Relaxed structures from a DFT study of the etch step (*N)2(*NH)SiF + COF2(g) → (*N)2SiF2 + *NH(COF) (COF2 breaking the Si-N back bond (to *NH)) on β-Si3N4(0001) with 6.0 NH2 and 6.0 NH per nm²

They can include metastable forms and reference structures, such as a clean host or a free molecule. Learned potentials proposed many of the starting structures, and made any amorphous part.

A slab (CF3H43N68OSi45), relaxed in r2SCAN+rVV10 with the first 60 atoms held:
161
Lattice="13.1581 0 0 -6.5791 11.3953 0 0 0 25" pbc="T T F"
H 10.907 0.976 6
H 6.859 1.361 6
H 1.971 1.461 6
H 4.328 4.775 6
H 0.28 5.159 6
H 8.55 5.26 6
H -2.251 8.573 6
H 6.859 8.958 6
H 1.971 9.058 6
H 4.546 1.866 6.36
H -0.657 2.727 6.36
H 9.269 3.005 6.359
H -2.033 5.664 6.36
H 5.922 6.525 6.36
H 2.689 6.803 6.359
H 4.546 9.463 6.36
H -0.657 10.323 6.36
H -3.89 10.602 6.359
N 8.772 0 7.197
Si 10.487 0.212 7.197
Si 7.731 1.379 7.197
Si 1.52 2.207 7.197
N -0.203 2.392 7.197
N 4.609 2.426 7.197
N 8.752 2.779 7.197
N 2.193 3.798 7.197
Si 3.908 4.011 7.197
Si 1.152 5.177 7.197
Si 8.099 6.006 7.197
N -1.97 6.225 7.197
N 6.376 6.191 7.197
N 2.173 6.577 7.197
N -4.386 7.597 7.197
Si -2.672 7.809 7.197
Si 7.731 8.975 7.197
Si 1.52 9.804 7.197
N -0.203 9.989 7.197
N 4.609 10.023 7.197
N -4.406 10.375 7.197
N 4.386 0 8.649
N 10.985 1.02 8.649
N 1.97 1.372 8.649
N 6.783 1.406 8.649
Si 5.059 1.591 8.649
Si -1.152 2.42 8.649
Si 9.251 3.586 8.649
N -2.193 3.799 8.649
N 4.406 4.818 8.649
N 0.203 5.205 8.649
N 8.549 5.171 8.649
Si -1.52 5.389 8.649
Si 5.427 6.218 8.649
Si 2.672 7.384 8.649
N 4.386 7.597 8.649
N -2.173 8.617 8.649
N 1.97 8.969 8.649
N 6.782 9.003 8.649
Si 5.059 9.188 8.649
Si -1.152 10.017 8.649
Si -3.908 11.183 8.649
N 8.773 0.001 10.13
Si 10.494 0.2 10.103
Si 7.739 1.391 10.102
Si 1.507 2.216 10.085
N -0.218 2.39 10.098
N 4.617 2.415 10.096
N 8.762 2.793 10.096
N 2.192 3.804 10.124
Si 3.914 4.001 10.102
Si 1.158 5.194 10.102
Si 8.085 6.005 10.103
N -1.961 6.21 10.096
N 6.359 6.187 10.096
N 2.18 6.593 10.096
N -4.386 7.595 10.128
Si -2.666 7.796 10.102
Si 7.737 8.983 10.102
Si 1.506 9.806 10.102
N -0.22 9.99 10.095
N 4.617 10.01 10.095
N -4.401 10.388 10.094
N 1.973 1.387 11.53
N 10.99 1.001 11.56
N 6.794 1.418 11.555
Si 5.075 1.584 11.553
Si -1.161 2.401 11.564
Si 9.25 3.603 11.559
N 4.407 4.801 11.558
N 0.217 5.216 11.557
N 8.536 5.176 11.557
Si -1.503 5.388 11.561
Si 5.416 6.207 11.559
Si 2.665 7.403 11.558
N -2.174 8.604 11.554
N 1.952 8.976 11.556
N 6.793 9.006 11.553
Si 5.075 9.183 11.557
Si -1.166 10.004 11.557
Si -3.914 11.194 11.554
N 4.384 0.001 11.652
N -2.186 3.795 11.661
N 4.384 7.596 11.651
N 4.559 2.458 12.933
N 8.75 2.727 12.939
N 6.421 6.211 12.942
N -2.016 6.263 12.935
N 2.164 6.53 12.941
N -0.158 10.012 12.937
N 4.565 10.051 12.938
N -4.44 10.344 12.931
Si 10.476 0.226 13.027
Si 7.724 1.363 13.017
Si 1.544 2.237 12.951
N -0.145 2.389 12.955
Si 3.897 4.032 13.024
Si 1.136 5.171 13.027
Si 8.119 6.012 13.02
Si -2.687 7.836 13.023
Si 7.716 8.968 13.023
Si 1.536 9.804 13.022
N 8.769 -0.001 13.183
N 2.19 3.803 13.17
N -4.391 7.604 13.179
H 9.507 2.678 13.621
H -0.475 3.078 13.632
H -2.42 5.632 13.627
H 2.909 6.502 13.635
H 6.084 6.893 13.622
H 4.173 9.417 13.632
H -0.517 10.659 13.636
H 4.31 1.83 13.689
H -3.786 10.428 13.703
F 2.053 1.399 14.238
N 10.895 1.133 14.432
N 6.728 1.31 14.435
N 4.325 4.917 14.438
N 0.143 5.072 14.424
N 8.685 5.183 14.427
N -2.242 8.723 14.436
N 6.717 8.884 14.432
N 2.093 8.977 14.433
H 11.86 1.359 14.617
H 6.155 2.121 14.623
H 8.381 4.231 14.565
H 5.298 5.14 14.59
H -0.533 5.793 14.619
H 1.767 8.035 14.589
H -1.258 8.886 14.595
H 6.091 9.662 14.586
H 10.414 0.863 15.277
H 7.23 1.032 15.268
H 3.862 4.627 15.288
H 0.535 4.66 15.257
H 8.632 5.719 15.281
H -2.704 8.417 15.281
H 7.234 8.673 15.275
H 2.065 9.524 15.281
F 0.804 0.179 16.378
O 0.311 2.341 16.377
C 1.068 1.455 16.534
F 2.304 1.566 16.963

A slab (CF3H43N68OSi45), relaxed in r2SCAN+rVV10 with the first 60 atoms held:
161
Lattice="13.1581 0 0 -6.5791 11.3953 0 0 0 25" pbc="T T F"
H 10.907 0.976 6
H 6.859 1.361 6
H 1.971 1.461 6
H 4.328 4.775 6
H 0.28 5.159 6
H 8.55 5.26 6
H -2.251 8.573 6
H 6.859 8.958 6
H 1.971 9.058 6
H 4.546 1.866 6.36
H -0.657 2.727 6.36
H 9.269 3.005 6.359
H -2.033 5.664 6.36
H 5.922 6.525 6.36
H 2.689 6.803 6.359
H 4.546 9.463 6.36
H -0.657 10.323 6.36
H -3.89 10.602 6.359
N 8.772 0 7.197
Si 10.487 0.212 7.197
Si 7.731 1.379 7.197
Si 1.52 2.207 7.197
N -0.203 2.392 7.197
N 4.609 2.426 7.197
N 8.752 2.779 7.197
N 2.193 3.798 7.197
Si 3.908 4.011 7.197
Si 1.152 5.177 7.197
Si 8.099 6.006 7.197
N -1.97 6.225 7.197
N 6.376 6.191 7.197
N 2.173 6.577 7.197
N -4.386 7.597 7.197
Si -2.672 7.809 7.197
Si 7.731 8.975 7.197
Si 1.52 9.804 7.197
N -0.203 9.989 7.197
N 4.609 10.023 7.197
N -4.406 10.375 7.197
N 4.386 0 8.649
N 10.985 1.02 8.649
N 1.97 1.372 8.649
N 6.783 1.406 8.649
Si 5.059 1.591 8.649
Si -1.152 2.42 8.649
Si 9.251 3.586 8.649
N -2.193 3.799 8.649
N 4.406 4.818 8.649
N 0.203 5.205 8.649
N 8.549 5.171 8.649
Si -1.52 5.389 8.649
Si 5.427 6.218 8.649
Si 2.672 7.384 8.649
N 4.386 7.597 8.649
N -2.173 8.617 8.649
N 1.97 8.969 8.649
N 6.782 9.003 8.649
Si 5.059 9.188 8.649
Si -1.152 10.017 8.649
Si -3.908 11.183 8.649
N 8.772 0.001 10.13
Si 10.493 0.2 10.103
Si 7.739 1.391 10.102
Si 1.508 2.216 10.086
N -0.218 2.391 10.098
N 4.617 2.415 10.096
N 8.762 2.793 10.096
N 2.193 3.804 10.125
Si 3.915 4.001 10.102
Si 1.158 5.194 10.101
Si 8.085 6.005 10.103
N -1.961 6.21 10.095
N 6.359 6.186 10.096
N 2.18 6.593 10.096
N -4.386 7.595 10.127
Si -2.666 7.797 10.103
Si 7.737 8.983 10.103
Si 1.505 9.805 10.102
N -0.22 9.99 10.095
N 4.617 10.01 10.095
N -4.401 10.388 10.095
N 1.973 1.389 11.533
N 10.988 1.002 11.558
N 6.794 1.419 11.556
Si 5.075 1.584 11.553
Si -1.162 2.401 11.563
Si 9.249 3.602 11.56
N 4.409 4.8 11.559
N 0.216 5.217 11.557
N 8.534 5.175 11.557
Si -1.506 5.388 11.56
Si 5.417 6.207 11.559
Si 2.667 7.404 11.557
N 4.386 7.596 11.649
N -2.173 8.603 11.555
N 1.951 8.975 11.556
N 6.794 9.005 11.553
Si 5.077 9.183 11.557
Si -1.166 10.004 11.557
Si -3.914 11.194 11.556
N 4.384 0 11.651
N -2.187 3.795 11.659
N 4.557 2.455 12.934
N 8.752 2.725 12.94
N 6.42 6.214 12.943
N -2.019 6.26 12.935
N 2.17 6.529 12.94
N -0.158 10.012 12.937
N 4.565 10.052 12.935
N -4.442 10.345 12.931
Si 10.474 0.224 13.023
Si 7.724 1.363 13.018
Si 1.542 2.238 12.954
N -0.146 2.395 12.954
Si 3.898 4.031 13.024
Si 1.139 5.172 13.021
Si 8.118 6.013 13.02
Si -2.688 7.835 13.023
Si 7.715 8.969 13.025
Si 1.537 9.804 13.022
N 8.768 -0.001 13.181
N 2.191 3.804 13.173
N -4.391 7.604 13.177
H 9.507 2.678 13.624
H -0.48 3.082 13.632
H -2.429 5.629 13.623
H 2.919 6.496 13.63
H 6.087 6.901 13.62
H 4.194 9.42 13.641
H -0.517 10.659 13.636
H 4.308 1.827 13.689
H -3.8 10.441 13.712
F 2.035 1.404 14.248
N 10.906 1.129 14.43
N 6.728 1.31 14.436
N 4.329 4.915 14.439
N 0.14 5.082 14.424
N 8.685 5.184 14.427
N -2.238 8.718 14.437
N 6.719 8.886 14.435
N 2.093 8.977 14.432
H 11.892 1.284 14.584
H 6.154 2.12 14.623
H 8.38 4.231 14.564
H 5.302 5.148 14.578
H -0.528 5.822 14.58
H 1.772 8.033 14.587
H -1.254 8.884 14.589
H 6.122 9.684 14.603
H 10.471 0.788 15.277
H 7.232 1.035 15.268
H 3.884 4.608 15.292
H 0.613 4.812 15.274
H 8.623 5.719 15.281
H -2.691 8.403 15.284
H 7.249 8.682 15.272
H 2.069 9.522 15.282
F 0.456 2.372 16.299
O 0.417 0.16 16.464
C 0.976 1.187 16.556
F 2.2 1.371 16.995

A slab (CF3H43N68OSi45), relaxed in r2SCAN+rVV10 with the first 60 atoms held:
161
Lattice="13.1581 0 0 -6.5791 11.3953 0 0 0 25" pbc="T T F"
H 10.907 0.976 6
H 6.859 1.361 6
H 1.971 1.461 6
H 4.328 4.775 6
H 0.28 5.159 6
H 8.55 5.26 6
H -2.251 8.573 6
H 6.859 8.958 6
H 1.971 9.058 6
H 4.546 1.866 6.36
H -0.657 2.727 6.36
H 9.269 3.005 6.359
H -2.033 5.664 6.36
H 5.922 6.525 6.36
H 2.689 6.803 6.359
H 4.546 9.463 6.36
H -0.657 10.323 6.36
H -3.89 10.602 6.359
N 8.772 0 7.197
Si 10.487 0.212 7.197
Si 7.731 1.379 7.197
Si 1.52 2.207 7.197
N -0.203 2.392 7.197
N 4.609 2.426 7.197
N 8.752 2.779 7.197
N 2.193 3.798 7.197
Si 3.908 4.011 7.197
Si 1.152 5.177 7.197
Si 8.099 6.006 7.197
N -1.97 6.225 7.197
N 6.376 6.191 7.197
N 2.173 6.577 7.197
N -4.386 7.597 7.197
Si -2.672 7.809 7.197
Si 7.731 8.975 7.197
Si 1.52 9.804 7.197
N -0.203 9.989 7.197
N 4.609 10.023 7.197
N -4.406 10.375 7.197
N 4.386 0 8.649
N 10.985 1.02 8.649
N 1.97 1.372 8.649
N 6.783 1.406 8.649
Si 5.059 1.591 8.649
Si -1.152 2.42 8.649
Si 9.251 3.586 8.649
N -2.193 3.799 8.649
N 4.406 4.818 8.649
N 0.203 5.205 8.649
N 8.549 5.171 8.649
Si -1.52 5.389 8.649
Si 5.427 6.218 8.649
Si 2.672 7.384 8.649
N 4.386 7.597 8.649
N -2.173 8.617 8.649
N 1.97 8.969 8.649
N 6.782 9.003 8.649
Si 5.059 9.188 8.649
Si -1.152 10.017 8.649
Si -3.908 11.183 8.649
N 8.765 0.003 10.113
Si 10.485 0.203 10.114
Si 7.73 1.386 10.093
N 4.593 2.426 10.072
N 8.76 2.779 10.092
N 2.195 3.786 10.119
Si 3.903 4.015 10.077
Si 1.157 5.168 10.097
Si 8.1 6.011 10.092
N -1.951 6.212 10.102
N 6.39 6.231 10.061
N 2.174 6.574 10.086
N -4.377 7.596 10.119
Si -2.662 7.797 10.101
Si 7.727 8.975 10.095
Si 1.507 9.802 10.095
N -0.216 9.99 10.095
N 4.614 10.021 10.089
N -4.428 10.392 10.096
Si 1.529 2.183 10.191
N -0.22 2.351 10.154
N 6.746 1.439 11.531
Si 5.033 1.564 11.488
N 4.476 4.872 11.462
N 8.511 5.149 11.542
Si 5.451 6.277 11.504
Si 2.657 7.397 11.539
N 6.761 8.949 11.526
N 1.947 8.96 11.531
Si 5.055 9.186 11.547
Si -1.177 9.998 11.545
N 10.963 0.972 11.62
Si -1.222 2.384 11.584
Si 9.225 3.585 11.558
N 10.943 3.802 11.636
N 0.22 5.153 11.558
Si -1.496 5.387 11.567
N 4.371 7.606 11.622
N -2.192 8.598 11.556
Si -3.916 11.149 11.572
N -2.2 11.382 11.555
N 2.055 1.389 11.689
N 4.445 2.502 12.881
N 8.709 2.699 12.944
Si 4.004 4.221 12.945
N 6.408 6.21 12.915
N 2.148 6.535 12.923
N -0.217 9.985 12.946
N 4.511 10.004 12.937
N -4.401 10.191 12.891
Si 7.669 1.331 12.982
N 2.361 3.841 13.007
Si 1.218 5.098 12.986
Si 8.096 5.966 13.005
N -1.988 6.26 12.963
Si -2.72 7.816 13.013
Si 7.687 8.889 12.989
Si 1.461 9.76 12.992
N 2.087 11.347 13.023
Si 10.373 0.137 13.057
N 8.746 7.538 13.125
Si 2.606 2.106 13.239
N -0.466 2.516 13.167
H 9.465 2.642 13.625
H -0.554 3.446 13.596
H -2.418 5.621 13.633
H 6.076 6.887 13.602
H 4.182 9.35 13.641
H 5.063 2.191 13.656
H 2.838 6.604 13.666
H -0.76 9.584 13.723
H -4.311 10.713 13.751
O -0.049 0.425 14.028
F 3.282 0.736 13.96
C -0.27 1.6 14.115
N 6.633 1.452 14.374
N 4.46 4.945 14.424
N 0.251 4.971 14.401
N 8.659 5.153 14.42
N 6.71 8.841 14.41
N 2.008 8.976 14.429
N -2.158 8.616 14.456
N 10.458 0.849 14.63
H 8.38 4.198 14.581
H 5.419 5.176 14.624
H 1.644 8.058 14.638
H 6.183 9.686 14.59
H 6.249 0.586 14.728
F 1.876 2.254 14.714
H -0.387 5.708 14.652
H -2.765 9.328 14.839
H 9.577 0.772 15.113
H 6.928 2.051 15.131
H 0.611 4.45 15.186
H 3.958 4.593 15.228
H -1.848 7.996 15.191
H 7.236 8.582 15.235
H 11.222 0.757 15.275
H 8.642 5.703 15.266
H 2.012 9.561 15.253
F -0.43 2.153 15.367

A slab (CF3H43N68OSi45), relaxed in r2SCAN+rVV10 with the first 60 atoms held:
161
Lattice="13.1581 0 0 -6.5791 11.3953 0 0 0 25" pbc="T T F"
H 10.907 0.976 6
H 6.859 1.361 6
H 1.971 1.461 6
H 4.328 4.775 6
H 0.28 5.159 6
H 8.55 5.26 6
H -2.251 8.573 6
H 6.859 8.958 6
H 1.971 9.058 6
H 4.546 1.866 6.36
H -0.657 2.727 6.36
H 9.269 3.005 6.359
H -2.033 5.664 6.36
H 5.922 6.525 6.36
H 2.689 6.803 6.359
H 4.546 9.463 6.36
H -0.657 10.323 6.36
H -3.89 10.602 6.359
N 8.772 0 7.197
Si 10.487 0.212 7.197
Si 7.731 1.379 7.197
Si 1.52 2.207 7.197
N -0.203 2.392 7.197
N 4.609 2.426 7.197
N 8.752 2.779 7.197
N 2.193 3.798 7.197
Si 3.908 4.011 7.197
Si 1.152 5.177 7.197
Si 8.099 6.006 7.197
N -1.97 6.225 7.197
N 6.376 6.191 7.197
N 2.173 6.577 7.197
N -4.386 7.597 7.197
Si -2.672 7.809 7.197
Si 7.731 8.975 7.197
Si 1.52 9.804 7.197
N -0.203 9.989 7.197
N 4.609 10.023 7.197
N -4.406 10.375 7.197
N 4.386 0 8.649
N 10.985 1.02 8.649
N 1.97 1.372 8.649
N 6.783 1.406 8.649
Si 5.059 1.591 8.649
Si -1.152 2.42 8.649
Si 9.251 3.586 8.649
N -2.193 3.799 8.649
N 4.406 4.818 8.649
N 0.203 5.205 8.649
N 8.549 5.171 8.649
Si -1.52 5.389 8.649
Si 5.427 6.218 8.649
Si 2.672 7.384 8.649
N 4.386 7.597 8.649
N -2.173 8.617 8.649
N 1.97 8.969 8.649
N 6.782 9.003 8.649
Si 5.059 9.188 8.649
Si -1.152 10.017 8.649
Si -3.908 11.183 8.649
N 8.767 0.003 10.111
Si 10.486 0.203 10.115
Si 7.73 1.384 10.091
N 4.593 2.427 10.07
N 8.757 2.78 10.091
N 2.195 3.786 10.124
Si 3.903 4.017 10.079
Si 1.156 5.168 10.102
Si 8.098 6.011 10.092
N -1.948 6.214 10.101
N 6.388 6.232 10.062
N 2.175 6.573 10.085
N -4.378 7.595 10.119
Si -2.663 7.797 10.102
Si 7.727 8.973 10.095
Si 1.508 9.802 10.096
N -0.215 9.987 10.095
N 4.617 10.023 10.09
N -4.429 10.39 10.094
Si 1.529 2.185 10.189
N -0.222 2.349 10.159
N 6.747 1.434 11.526
Si 5.036 1.562 11.482
N 4.471 4.875 11.464
N 8.51 5.154 11.543
Si 5.45 6.277 11.505
Si 2.659 7.394 11.538
N 1.948 8.957 11.531
N 6.765 8.955 11.53
Si 5.057 9.189 11.548
Si -1.179 9.995 11.543
N -2.201 11.379 11.548
N 10.964 0.971 11.627
Si -1.227 2.385 11.589
Si 9.22 3.588 11.555
N 10.937 3.804 11.621
N 0.224 5.15 11.568
Si -1.493 5.385 11.562
N 4.373 7.611 11.623
N -2.196 8.596 11.559
Si -3.917 11.15 11.565
N 2.059 1.388 11.682
N 4.456 2.507 12.869
N 8.704 2.697 12.938
N 6.41 6.214 12.914
N 2.156 6.527 12.917
N -0.222 9.979 12.944
N 4.532 10.014 12.943
N -4.428 10.217 12.893
Si 7.668 1.327 12.978
N 2.365 3.829 13.037
Si 4.005 4.222 12.952
Si 1.224 5.094 13.009
Si 8.097 5.973 13.006
N -1.993 6.251 12.961
Si -2.715 7.809 13.017
Si 7.686 8.896 12.996
Si 1.455 9.752 12.992
N 2.08 11.338 13.009
Si 10.361 0.137 13.064
N 8.747 7.548 13.134
Si 2.622 2.089 13.228
N -0.497 2.582 13.182
H -0.617 3.544 13.509
H 5.071 2.192 13.646
H 9.456 2.637 13.622
H -2.44 5.615 13.622
H 6.072 6.881 13.607
H 4.181 9.357 13.636
H 2.828 6.62 13.673
H -0.775 9.612 13.728
H -4.199 10.68 13.76
F 3.352 0.726 13.943
F -0.121 0.538 13.992
C -0.374 1.847 14.293
N 6.638 1.449 14.371
N 4.471 4.942 14.426
N 8.664 5.156 14.416
N 6.711 8.842 14.418
N 2.01 8.971 14.426
N 0.311 5.035 14.45
N -2.154 8.596 14.464
N 10.407 0.801 14.646
H 8.387 4.202 14.583
H 5.428 5.171 14.635
H -0.442 5.672 14.642
H 6.113 9.635 14.596
H 6.244 0.591 14.732
F 1.836 2.14 14.662
H 1.646 8.058 14.654
H -2.784 9.233 14.931
H 9.512 0.76 15.104
H 6.921 2.062 15.121
H -1.705 7.994 15.139
H 0.454 4.328 15.156
H 3.947 4.626 15.23
H 2.059 9.561 15.244
H 11.152 0.961 15.3
H 8.674 5.706 15.263
H 7.224 8.591 15.253
O -0.512 2.179 15.438

A slab (CF3H43N68OSi45), relaxed in r2SCAN+rVV10 with the first 60 atoms held:
161
Lattice="13.1581 0 0 -6.5791 11.3953 0 0 0 25" pbc="T T F"
H 10.907 0.976 6
H 6.859 1.361 6
H 1.971 1.461 6
H 4.328 4.775 6
H 0.28 5.159 6
H 8.55 5.26 6
H -2.251 8.573 6
H 6.859 8.958 6
H 1.971 9.058 6
H 4.546 1.866 6.36
H -0.657 2.727 6.36
H 9.268 3.005 6.359
H -2.033 5.664 6.36
H 5.922 6.525 6.36
H 2.69 6.803 6.359
H 4.546 9.463 6.36
H -0.657 10.323 6.36
H -3.89 10.602 6.359
N 8.772 0 7.197
Si 10.487 0.212 7.197
Si 7.731 1.378 7.197
Si 1.52 2.207 7.197
N -0.203 2.392 7.197
N 4.609 2.426 7.197
N 8.752 2.779 7.197
N 2.193 3.798 7.197
Si 3.908 4.011 7.197
Si 1.152 5.177 7.197
Si 8.099 6.006 7.197
N -1.97 6.225 7.197
N 6.376 6.19 7.197
N 2.173 6.577 7.197
N -4.386 7.597 7.197
Si -2.672 7.809 7.197
Si 7.731 8.975 7.197
Si 1.52 9.804 7.197
N -0.203 9.989 7.197
N 4.609 10.023 7.197
N -4.406 10.375 7.197
N 4.386 0 8.649
N 10.985 1.02 8.649
N 1.97 1.372 8.649
N 6.782 1.406 8.649
Si 5.059 1.591 8.649
Si -1.152 2.42 8.649
Si 9.251 3.586 8.649
N -2.193 3.798 8.649
N 4.406 4.818 8.649
N 0.203 5.205 8.649
N 8.549 5.171 8.649
Si -1.52 5.39 8.649
Si 5.427 6.218 8.649
Si 2.672 7.384 8.649
N 4.386 7.597 8.649
N -2.173 8.617 8.649
N 1.97 8.969 8.649
N 6.782 9.003 8.649
Si 5.059 9.188 8.649
Si -1.152 10.017 8.649
Si -3.908 11.183 8.649
Si 10.486 0.202 10.11
Si 7.73 1.383 10.096
N 4.61 2.422 10.072
N 8.728 2.795 10.087
Si 3.911 4.009 10.09
Si 1.153 5.169 10.115
Si 8.086 6.015 10.098
N -1.928 6.23 10.093
N 6.371 6.216 10.071
N 2.165 6.58 10.084
N -4.377 7.593 10.115
Si -2.661 7.798 10.102
Si 7.736 8.97 10.095
Si 1.508 9.797 10.104
N -0.215 9.979 10.097
N 4.624 10.024 10.086
N -4.411 10.377 10.084
N 2.188 11.393 10.124
Si 1.528 2.188 10.178
N -0.224 2.37 10.163
N 2.199 3.788 10.154
N 6.773 1.415 11.546
Si 5.061 1.554 11.485
Si -1.302 2.455 11.545
Si 9.175 3.629 11.541
N 10.879 3.848 11.525
N 4.43 4.852 11.506
Si -1.494 5.389 11.547
Si 5.423 6.258 11.514
Si 2.667 7.389 11.535
N 6.798 8.991 11.542
Si 5.086 9.184 11.532
Si -3.898 11.142 11.539
N 10.956 0.993 11.597
N 2.086 1.374 11.625
N 0.228 5.126 11.592
N 8.476 5.194 11.568
N 4.378 7.617 11.6
N -2.188 8.591 11.561
N 1.947 8.961 11.555
Si -1.164 9.977 11.552
N -2.183 11.367 11.602
N 4.432 2.472 12.828
N 8.707 2.724 12.925
N -1.998 6.25 12.933
N 6.389 6.264 12.906
N 2.229 6.434 12.87
N -0.175 9.968 12.936
N 4.579 10.027 12.912
N -4.419 10.297 12.916
Si 7.703 1.345 13.01
Si 3.965 4.163 12.997
Si 8.067 6.027 13.044
Si -2.694 7.81 13.031
Si 7.713 8.952 13.023
Si 1.512 9.77 13.03
Si 10.434 0.155 13.061
Si 1.205 5.071 13.064
N 2.145 11.368 13.129
Si 2.546 1.991 13.231
N -0.648 2.623 13.162
N 8.765 7.592 13.169
N 2.31 3.728 13.271
H 0.114 2.003 13.45
H 5.002 2.15 13.627
H 6.021 6.897 13.612
H 4.298 9.388 13.649
H 9.403 2.863 13.654
H -2.273 5.585 13.651
H 2.825 6.607 13.672
H -0.724 10.107 13.776
H -3.92 10.569 13.755
F 1.26 1.44 14.133
F 3.386 0.995 14.286
C -1.243 3.103 14.25
N 6.674 1.504 14.395
O 10.916 3.754 14.436
N 4.528 4.863 14.44
N 2.044 8.945 14.438
N 6.73 8.883 14.436
H 8.248 4.237 14.543
N 8.353 5.241 14.541
N -2.195 8.622 14.478
N 10.856 0.651 14.641
H 5.486 5.136 14.587
N 0.411 5.316 14.554
H -0.422 5.881 14.587
H 1.674 8.04 14.687
H 6.154 9.674 14.677
H -1.274 8.414 14.836
H 6.427 0.696 14.946
H 11.813 0.707 14.953
H 6.815 2.304 14.994
H 9.184 5.477 15.062
H 10.261 1.239 15.201
H -2.869 8.601 15.23
H 2.262 9.509 15.245
H 0.425 4.61 15.269
H 4.047 4.587 15.283
H 7.186 8.498 15.251
F -0.545 2.751 15.389
